Relaxed surfaces of Tb3ThC2 (R-3m)

Miller indices refer to the conventional cell with roughly a = 7.2 Å, c = 18.8 Å. A slab's termination, or an adsorbate's site, needn't be the most stable one. Unless it was free, the lattice is the bulk crystal's, which may come from another functional.

A (0001) slab (8 C, 12 Tb and 4 Th atoms), relaxed in RPBE:
24
Lattice="7.1449 0 0 -3.5725 6.1877 0 0 0 24.5627" pbc="T T F"
Th 0 0 7.657
Tb -1.758 3.11 7.689
Tb 1.758 3.11 7.689
Tb 0 6.156 7.689
C 1.77 1.022 9.067
C 5.375 1.022 9.067
C 0 4.125 9.081
C 3.572 4.144 9.067
Tb 0 2.074 10.488
Th 3.572 2.063 10.483
Tb -1.776 5.15 10.488
Tb 1.776 5.15 10.488
Tb 1.796 1.037 14.074
Tb 5.348 1.037 14.074
Th 0 4.125 14.079
Tb 3.572 4.113 14.074
C 0 2.044 15.496
C 3.572 2.063 15.481
C -1.803 5.166 15.496
C 1.803 5.166 15.496
Th 0 0 16.906
Tb 3.572 0.032 16.873
Tb 1.814 3.078 16.873
Tb 5.331 3.078 16.873

A (0001) slab with N added as an adsorbate (8 C, 1 N, 12 Tb and 4 Th atoms), relaxed in RPBE with the first 12 atoms held:
25
Lattice="7.1449 0 0 -3.5725 6.1877 0 0 0 24.5627" pbc="T T F"
Th 0 0 6.407
Tb -1.758 3.11 6.439
Tb 1.758 3.11 6.439
Tb 0 6.156 6.439
C 1.77 1.022 7.817
C 5.375 1.022 7.817
C 0 4.125 7.831
C 3.572 4.144 7.817
Tb 0 2.074 9.238
Th 3.572 2.063 9.233
Tb -1.776 5.15 9.238
Tb 1.776 5.15 9.238
Tb 1.813 1.014 12.846
Tb 5.372 1.024 12.836
Tb 3.601 4.111 12.846
Th 0.016 4.116 12.867
C -1.763 5.143 14.109
C 0.036 2.05 14.238
C 3.547 2.077 14.22
C 1.815 5.131 14.238
Tb 1.835 3.066 15.623
Tb 3.673 0.055 15.7
Tb 5.361 2.979 15.7
Th 7.141 0.002 15.827
N 5.44 0.984 16.707

A (0001) slab with C added as an adsorbate (9 C, 12 Tb and 4 Th atoms), relaxed in RPBE with the first 12 atoms held:
25
Lattice="7.1449 0 0 -3.5725 6.1877 0 0 0 24.5627" pbc="T T F"
Th 0 0 6.407
Tb -1.758 3.11 6.439
Tb 1.758 3.11 6.439
Tb 0 6.156 6.439
C 1.77 1.022 7.817
C 5.375 1.022 7.817
C 0 4.125 7.831
C 3.572 4.144 7.817
Tb 0 2.074 9.238
Th 3.572 2.063 9.233
Tb -1.776 5.15 9.238
Tb 1.776 5.15 9.238
Tb 1.827 1.016 12.826
Tb 3.612 4.106 12.826
Tb 5.389 1.02 12.879
Th 0.044 4.105 12.855
C -1.739 5.135 14.071
C 0.073 2.045 14.237
C 3.548 2.083 14.2
C 1.843 5.11 14.237
Tb 1.857 3.059 15.624
Tb 3.652 0.041 15.671
Tb 5.368 3.013 15.671
Th -3.536 6.173 15.797
C 5.431 0.995 16.777

A (0001) slab with C added as an adsorbate (9 C, 12 Tb and 4 Th atoms), relaxed in RPBE with the first 12 atoms held:
25
Lattice="7.1449 0 0 -3.5725 6.1877 0 0 0 24.5627" pbc="T T F"
Th 0 0 6.407
Tb -1.758 3.11 6.439
Tb 1.758 3.11 6.439
Tb 0 6.156 6.439
C 1.77 1.022 7.817
C 5.375 1.022 7.817
C 0 4.125 7.831
C 3.572 4.144 7.817
Tb 0 2.074 9.238
Th 3.572 2.063 9.233
Tb -1.776 5.15 9.238
Tb 1.776 5.15 9.238
Th 0 4.195 12.834
Tb 1.799 1.108 12.86
Tb 5.346 1.108 12.86
Tb 3.572 4.192 12.913
C 0 2.131 14.087
C -1.729 5.252 14.249
C 1.729 5.252 14.249
C 3.572 2.117 14.275
Tb 3.572 0.11 15.632
Tb -1.733 3.134 15.692
Tb 1.733 3.134 15.692
Th 0 0.098 15.817
C 0 2.085 16.896

A (0001) slab with O added as an adsorbate (8 C, 1 O, 12 Tb and 4 Th atoms), relaxed in RPBE with the first 12 atoms held:
25
Lattice="7.1449 0 0 -3.5725 6.1877 0 0 0 24.5627" pbc="T T F"
Th 0 0 6.407
Tb -1.758 3.11 6.439
Tb 1.758 3.11 6.439
Tb 0 6.156 6.439
C 1.77 1.022 7.817
C 5.375 1.022 7.817
C 0 4.125 7.831
C 3.572 4.144 7.817
Tb 0 2.074 9.238
Th 3.572 2.063 9.233
Tb -1.776 5.15 9.238
Tb 1.776 5.15 9.238
Tb 5.378 1.02 12.811
Tb 1.824 1.004 12.854
Th 0.016 4.116 12.866
Tb 3.615 4.106 12.854
C 0.021 2.038 14.249
C 3.581 2.058 14.23
C -1.761 5.142 14.21
C 1.818 5.15 14.249
Tb 1.841 3.062 15.62
Tb 3.661 0.049 15.692
Tb 5.361 2.993 15.692
Th 7.131 0.008 15.782
O 5.418 0.997 16.759

A (0001) slab with H added as an adsorbate (8 C, 1 H, 12 Tb and 4 Th atoms), relaxed in RPBE with the first 12 atoms held:
25
Lattice="7.1449 0 0 -3.5725 6.1877 0 0 0 24.5627" pbc="T T F"
Th 0 0 6.407
Tb -1.758 3.11 6.439
Tb 1.758 3.11 6.439
Tb 0 6.156 6.439
C 1.77 1.022 7.817
C 5.375 1.022 7.817
C 0 4.125 7.831
C 3.572 4.144 7.817
Tb 0 2.074 9.238
Th 3.572 2.063 9.233
Tb -1.776 5.15 9.238
Tb 1.776 5.15 9.238
Tb 1.814 1.047 12.841
Tb 5.331 1.047 12.841
Th 0 4.125 12.832
Tb 3.572 4.093 12.841
C 0 2.035 14.249
C 3.572 2.063 14.225
C -1.81 5.17 14.249
C 1.81 5.17 14.249
Th 0 0 15.643
Tb -1.78 3.098 15.658
Tb 1.78 3.098 15.658
Tb 0 6.18 15.658
H 0 4.125 16.731

A (0001) slab with H added as an adsorbate (8 C, 1 H, 12 Tb and 4 Th atoms), relaxed in RPBE with the first 12 atoms held:
25
Lattice="7.1449 0 0 -3.5725 6.1877 0 0 0 24.5627" pbc="T T F"
Th 0 0 6.407
Tb -1.758 3.11 6.439
Tb 1.758 3.11 6.439
Tb 0 6.156 6.439
C 1.77 1.022 7.817
C 5.375 1.022 7.817
C 0 4.125 7.831
C 3.572 4.144 7.817
Tb 0 2.074 9.238
Th 3.572 2.063 9.233
Tb -1.776 5.15 9.238
Tb 1.776 5.15 9.238
Tb 1.787 1.033 12.842
Tb 5.331 1.047 12.833
Th -0.022 4.138 12.844
Tb 3.572 4.123 12.842
C 3.548 2.077 14.24
C -1.802 5.165 14.244
C -0.011 2.05 14.266
C 1.792 5.172 14.266
Tb 3.579 0.054 15.649
Tb 1.79 3.092 15.618
Tb 5.315 3.061 15.649
Th 7.116 0.017 15.691
H 5.244 1.097 16.807

A (0001) slab with H added as an adsorbate (8 C, 1 H, 12 Tb and 4 Th atoms), relaxed in RPBE with the first 12 atoms held:
25
Lattice="7.1449 0 0 -3.5725 6.1877 0 0 0 24.5627" pbc="T T F"
Th 0 0 6.407
Tb -1.758 3.11 6.439
Tb 1.758 3.11 6.439
Tb 0 6.156 6.439
C 1.77 1.022 7.817
C 5.375 1.022 7.817
C 0 4.125 7.831
C 3.572 4.144 7.817
Tb 0 2.074 9.238
Th 3.572 2.063 9.233
Tb -1.776 5.15 9.238
Tb 1.776 5.15 9.238
Tb 1.786 1.011 12.823
Tb 5.335 1.007 12.847
Th 0.014 4.078 12.836
Tb 3.556 4.079 12.823
C 3.555 2.034 14.238
C -1.809 5.131 14.16
C -0.013 2.007 14.267
C 1.794 5.137 14.266
Tb 1.825 3.032 15.632
Tb 5.335 3.094 15.635
Tb -0.046 6.149 15.635
Th -3.52 6.119 15.676
H -1.642 5.034 16.905

A (0001) slab with OH added as an adsorbate (8 C, 1 H, 1 O, 12 Tb and 4 Th atoms), relaxed in RPBE with the first 12 atoms held:
26
Lattice="7.1449 0 0 -3.5725 6.1877 0 0 0 24.5627" pbc="T T F"
Th 0 0 6.407
Tb -1.758 3.11 6.439
Tb 1.758 3.11 6.439
Tb 0 6.156 6.439
C 1.77 1.022 7.817
C 5.375 1.022 7.817
C 0 4.125 7.831
C 3.572 4.144 7.817
Tb 0 2.074 9.238
Th 3.572 2.063 9.233
Tb -1.776 5.15 9.238
Tb 1.776 5.15 9.238
Tb 1.808 1.048 12.839
Tb 5.319 1.048 12.839
Th -0.009 4.124 12.814
Tb 3.564 4.089 12.839
C 3.564 2.062 14.229
C -0.009 2.041 14.255
C -1.813 5.166 14.255
C 1.796 5.166 14.255
Th 3.564 6.187 15.635
Tb -1.784 3.1 15.663
Tb 1.766 3.1 15.663
Tb -0.009 6.174 15.663
O -0.009 4.124 16.995
H -0.009 4.124 17.966

A (0001) slab with OH added as an adsorbate (8 C, 1 H, 1 O, 12 Tb and 4 Th atoms), relaxed in RPBE with the first 12 atoms held:
26
Lattice="7.1449 0 0 -3.5725 6.1877 0 0 0 24.5627" pbc="T T F"
Th 0 0 6.407
Tb -1.758 3.11 6.439
Tb 1.758 3.11 6.439
Tb 0 6.156 6.439
C 1.77 1.022 7.817
C 5.375 1.022 7.817
C 0 4.125 7.831
C 3.572 4.144 7.817
Tb 0 2.074 9.238
Th 3.572 2.063 9.233
Tb -1.776 5.15 9.238
Tb 1.776 5.15 9.238
Tb 1.82 1.018 12.844
Tb 5.364 1.028 12.829
Th 0.004 4.122 12.843
Tb 3.6 4.102 12.844
C 3.586 2.054 14.248
C 0.015 2.035 14.266
C -1.78 5.153 14.256
C 1.817 5.157 14.266
Tb 1.823 3.072 15.618
Tb 3.605 0.036 15.659
Tb 5.343 3.047 15.659
Th -3.57 6.186 15.696
O 5.275 1.079 17.073
H 5.192 1.127 18.039

A (0001) slab with OH added as an adsorbate (8 C, 1 H, 1 O, 12 Tb and 4 Th atoms), relaxed in RPBE with the first 12 atoms held:
26
Lattice="7.1449 0 0 -3.5725 6.1877 0 0 0 24.5627" pbc="T T F"
Th 0 0 6.407
Tb -1.758 3.11 6.439
Tb 1.758 3.11 6.439
Tb 0 6.156 6.439
C 1.77 1.022 7.817
C 5.375 1.022 7.817
C 0 4.125 7.831
C 3.572 4.144 7.817
Tb 0 2.074 9.238
Th 3.572 2.063 9.233
Tb -1.776 5.15 9.238
Tb 1.776 5.15 9.238
Tb 1.797 1.037 12.837
Tb 5.348 1.037 12.837
Tb 3.572 4.112 12.837
Th 0 4.125 12.874
C 3.572 2.062 14.157
C 0 2.035 14.261
C -1.81 5.169 14.26
C 1.81 5.169 14.26
Th 0 -0.001 15.644
Tb 3.572 0.075 15.675
Tb 1.852 3.055 15.675
Tb 5.293 3.055 15.675
O 3.572 2.062 17.084
H 3.572 2.062 18.056
